Relaxed structures from a DFT study of gaseous CH2ClBr; name: bromochloromethane

They can include metastable forms and fragments. An ion may have rearranged or come apart. Learned potentials proposed many of the starting structures.

The neutral form of CH2ClBr (1 Br, 1 C, 1 Cl and 2 H atoms, singlet), relaxed in ωB97X-D3(BJ):
5
pbc="F F F"
C 0.069 -0.082 -0.13
H 0.313 -1.138 -0.103
H 0.086 0.306 -1.142
Cl 1.253 0.793 0.833
Br -1.722 0.12 0.542

The cation of CH2ClBr (1 Br, 1 C, 1 Cl and 2 H atoms, charge +1, doublet), relaxed in ωB97X-D3(BJ):
5
pbc="F F F"
C -0.258 0.03 0.129
H -1.176 0.062 -0.451
H -0.368 -0.056 1.205
Cl 0.869 1.294 -0.33
Br 0.933 -1.33 -0.553

The anion of CH2ClBr (1 Br, 1 C, 1 Cl and 2 H atoms, charge -1, doublet), relaxed in ωB97X-D3(BJ):
5
pbc="F F F"
C 0.533 0.341 -0.097
H -0.323 -0.303 0.09
H 0.505 1.249 -0.68
Cl 2.037 -0.031 0.622
Br -2.751 -1.256 0.065
